Relaxed structures: R-3m Ti8C5(01-12) on P42/mnm GeO2(100)

2 cells of Ti8C5(01-12) on 6 of GeO2(100), with [20-2-1] along [001]; the film is strained by +2.1% and +0.0% in the plane and −1.0% along its normal. The learned potential PET-MAD placed the film on the substrate, for up to three pairs of terminations. DFT then relaxed up to 6 Å on each side of the interface, with the rest of the substrate held and the rest of the film rigid, and the same atoms of each slab alone.

The interface (30 C, 48 Ge, 96 O and 48 Ti atoms), relaxed in r2SCAN+rVV10:
222
Lattice="8.6258 0 0 0 8.7991 0 0 0 43.2" pbc="T T F"
O 2.874 1.603 6.734
O 5.75 1.603 6.734
O 8.625 1.603 6.734
O 2.874 6.002 6.734
O 5.75 6.002 6.734
O 8.625 6.002 6.734
Ge 1.437 2.125 7.707
Ge 4.312 2.125 7.707
Ge 7.187 2.125 7.707
Ge 1.437 6.524 7.707
Ge 4.312 6.524 7.707
Ge 7.187 6.524 7.707
O 0 3.203 8.477
O 2.876 3.203 8.477
O 5.751 3.203 8.477
O 0 7.603 8.477
O 2.876 7.603 8.477
O 5.751 7.603 8.477
O 1.438 0.923 9.091
O 4.313 0.923 9.091
O 7.188 0.923 9.091
O 1.438 5.323 9.091
O 4.313 5.323 9.091
O 7.188 5.323 9.091
Ge 0 0.002 9.905
Ge 2.875 0.002 9.905
Ge 5.751 0.002 9.905
Ge 0 4.402 9.905
Ge 2.875 4.402 9.905
Ge 5.751 4.402 9.905
O 1.438 3.545 10.75
O 4.313 3.545 10.75
O 7.189 3.545 10.75
O 1.438 7.944 10.75
O 4.313 7.944 10.75
O 7.189 7.944 10.75
O 0 1.345 11.257
O 2.875 1.345 11.257
O 5.751 1.345 11.257
O 0 5.744 11.257
O 2.875 5.744 11.257
O 5.751 5.744 11.257
Ge 1.438 2.2 12.108
Ge 4.313 2.2 12.108
Ge 7.188 2.2 12.108
Ge 1.438 6.599 12.108
Ge 4.313 6.599 12.108
Ge 7.188 6.599 12.108
O 0 3.055 12.964
O 2.875 3.055 12.964
O 5.751 3.055 12.964
O 0 7.455 12.964
O 2.875 7.455 12.964
O 5.751 7.455 12.964
O 1.438 0.856 13.452
O 4.313 0.856 13.452
O 7.188 0.856 13.452
O 1.438 5.255 13.452
O 4.313 5.255 13.452
O 7.188 5.255 13.452
Ge 0 0 14.308
Ge 2.875 0 14.308
Ge 5.751 0 14.308
Ge 0 4.4 14.308
Ge 2.875 4.4 14.308
Ge 5.751 4.4 14.308
O 1.438 3.544 15.164
O 4.313 3.544 15.164
O 7.188 3.544 15.164
O 1.438 7.943 15.164
O 4.313 7.943 15.164
O 7.188 7.943 15.164
O 0 1.344 15.652
O 2.875 1.344 15.652
O 5.751 1.344 15.652
O 0 5.744 15.652
O 2.875 5.744 15.652
O 5.751 5.744 15.652
Ge 1.438 2.2 16.508
Ge 4.313 2.2 16.508
Ge 7.188 2.2 16.508
Ge 1.438 6.599 16.508
Ge 4.313 6.599 16.508
Ge 7.188 6.599 16.508
O 0 3.055 17.363
O 2.875 3.055 17.363
O 5.751 3.055 17.363
O 0 7.455 17.363
O 2.875 7.455 17.363
O 5.751 7.455 17.363
O 1.438 0.856 17.852
O 4.313 0.856 17.852
O 7.188 0.856 17.852
O 1.438 5.255 17.852
O 4.313 5.255 17.852
O 7.188 5.255 17.852
Ge 0 0 18.707
Ge 2.875 0 18.707
Ge 5.751 0 18.707
Ge 0 4.4 18.707
Ge 2.875 4.4 18.707
Ge 5.751 4.4 18.707
O 1.433 7.943 19.545
O 1.439 3.536 19.568
O 4.313 3.546 19.574
O 7.195 3.546 19.551
O 4.308 7.946 19.552
O 7.186 7.927 19.562
O 5.779 1.293 20.039
O 2.903 1.343 20.082
O 8.615 1.315 20.099
O 0.009 5.731 20.054
O 2.855 5.728 20.058
O 5.727 5.774 20.051
Ge 1.451 2.188 20.889
Ge 4.386 2.2 20.95
Ge 7.162 2.224 20.923
Ge 1.421 6.592 20.892
Ge 4.288 6.641 20.872
Ge 7.182 6.594 20.903
O 2.825 7.515 21.688
O 0.012 3.041 21.763
O 5.782 3.009 21.765
O 2.864 3.06 21.804
O 0.014 7.473 21.755
O 5.745 7.461 21.836
O 7.16 5.282 22.2
O 4.393 0.805 22.258
O 4.185 5.479 22.302
O 7.253 0.875 22.433
O 1.515 0.951 22.352
O 1.403 5.295 22.366
Ge 2.889 4.394 23.052
Ge 8.482 4.382 23.077
Ge 0.121 8.784 23.127
Ge 2.973 8.771 23.091
Ge 5.875 8.784 23.19
Ge 5.606 5.177 23.532
O 4.38 3.769 23.918
O 6.853 7.7 24.34
O 5.224 0.756 24.669
O 2.111 4.356 24.754
Ti 8.332 8.468 25.666
C 8.254 1.822 25.756
Ti 8.226 4.033 25.846
Ti 4.027 4.162 25.829
Ti 6.195 6.236 25.808
O 8.415 6.184 25.835
C 4.021 6.364 25.758
Ti 3.85 8.467 25.798
Ti 6.122 2.007 25.91
C 6.161 4.092 25.893
Ti 1.887 6.294 25.929
C 1.768 8.471 25.898
Ti 1.75 1.781 26.016
O 3.74 2.182 26.046
Ti 8.258 1.976 27.95
C 6.158 6.316 27.939
Ti 4.038 6.401 27.902
C 3.996 8.504 27.95
C 1.754 1.848 28.02
Ti 3.96 1.8 28.014
C 6.132 1.908 27.971
Ti 6.216 4.124 27.974
C 8.304 4.09 27.987
Ti 8.316 6.2 27.964
C 1.873 6.267 27.973
Ti 1.894 8.454 28.004
Ti 1.759 4.09 28.114
Ti 6.099 8.502 28.068
Ti 6.088 1.823 30.124
C 3.998 1.904 30.138
Ti 1.901 1.976 30.141
Ti 3.955 4.021 30.15
C 1.835 4.102 30.144
Ti 8.342 4.196 30.101
Ti 1.781 6.228 30.121
C 8.321 6.31 30.118
Ti 6.229 6.382 30.115
C 6.152 8.503 30.125
Ti 4.04 8.577 30.086
Ti 8.266 8.422 30.158
Ti 4.019 2.009 32.222
Ti 1.921 4.111 32.225
Ti 8.332 6.409 32.222
Ti 6.233 8.511 32.225
Ti 8.335 1.838 32.285
C 1.866 1.917 32.257
C 6.171 1.913 32.262
C 4.019 4.121 32.253
Ti 6.119 4.122 32.282
Ti 4.022 6.238 32.285
C 1.858 6.312 32.262
C 6.179 6.317 32.257
Ti 1.806 8.521 32.282
C 8.332 8.52 32.253
Ti 1.823 1.853 34.363
C 8.347 1.929 34.379
Ti 6.243 2 34.367
C 6.193 4.125 34.38
Ti 8.296 4.057 34.365
Ti 4.09 4.205 34.359
C 4.034 6.329 34.379
Ti 6.136 6.252 34.363
Ti 1.93 6.4 34.367
C 1.88 8.525 34.38
Ti 3.983 8.456 34.365
Ti 8.403 8.604 34.359
Ti 4.044 1.818 36.409
Ti 8.355 2.033 36.431
Ti 1.81 4.127 36.407
Ti 6.277 4.126 36.432
Ti 8.357 6.218 36.409
Ti 4.043 6.433 36.431
Ti 1.964 8.525 36.432
Ti 6.123 8.527 36.407
C 8.365 4.132 36.508
C 4.052 8.531 36.508
C 1.908 1.949 36.57
C 6.18 1.905 36.57
C 1.867 6.304 36.57
C 6.221 6.348 36.57

The strained slab of R-3m Ti8C5(01-12) alone (30 C and 48 Ti atoms), relaxed in r2SCAN+rVV10:
78
Lattice="8.6258 0 0 0 8.7991 0 0 0 24" pbc="T T F"
C 8.246 1.897 6.615
C 6.068 4.112 6.622
C 3.933 6.297 6.615
C 1.755 8.511 6.622
Ti 1.71 1.816 6.797
Ti 6.148 2.001 6.795
Ti 8.163 4.002 6.757
Ti 4.021 4.238 6.769
Ti 6.023 6.215 6.797
Ti 1.835 6.401 6.795
Ti 3.85 8.402 6.757
Ti 8.334 8.638 6.769
Ti 3.939 1.812 8.831
C 1.778 1.907 8.812
C 6.104 1.919 8.81
Ti 8.252 1.995 8.817
Ti 1.717 4.113 8.83
Ti 6.148 4.11 8.818
C 8.251 4.11 8.829
Ti 8.252 6.212 8.831
C 1.791 6.318 8.81
C 6.091 6.307 8.812
Ti 3.939 6.395 8.817
Ti 1.835 8.51 8.818
C 3.938 8.51 8.829
Ti 6.03 8.512 8.83
Ti 6.051 1.833 10.941
C 3.962 1.928 10.941
Ti 1.867 2.016 10.938
C 1.805 4.127 10.943
Ti 8.32 4.201 10.911
Ti 1.738 6.232 10.941
C 8.275 6.328 10.941
Ti 6.18 6.415 10.938
C 6.118 8.526 10.943
Ti 4.007 8.601 10.911
Ti 3.913 4.055 10.972
Ti 8.226 8.454 10.972
Ti 3.98 2.031 13.038
Ti 1.882 4.133 13.04
Ti 8.293 6.43 13.038
Ti 6.195 8.532 13.04
C 1.827 1.939 13.073
C 6.132 1.934 13.077
Ti 8.296 1.86 13.101
C 3.98 4.142 13.068
Ti 6.08 4.144 13.098
C 1.819 6.334 13.077
Ti 3.983 6.259 13.101
C 6.14 6.338 13.073
Ti 1.767 8.543 13.098
C 8.293 8.542 13.068
Ti 1.784 1.874 15.179
Ti 6.204 2.022 15.182
C 8.309 1.951 15.195
C 6.154 4.147 15.196
Ti 8.257 4.078 15.181
Ti 4.051 4.226 15.174
Ti 6.097 6.274 15.179
Ti 1.891 6.421 15.182
C 3.996 6.35 15.195
C 1.842 8.547 15.196
Ti 3.944 8.478 15.181
Ti 8.364 8.626 15.174
Ti 4.005 1.84 17.225
Ti 8.317 2.055 17.247
Ti 1.771 4.149 17.223
Ti 6.238 4.147 17.247
Ti 8.318 6.239 17.225
Ti 4.004 6.455 17.247
Ti 1.925 8.547 17.247
Ti 6.084 8.548 17.223
C 8.326 4.153 17.324
C 4.013 8.553 17.324
C 6.141 1.926 17.386
C 1.87 1.97 17.385
C 1.828 6.326 17.386
C 6.183 6.37 17.385
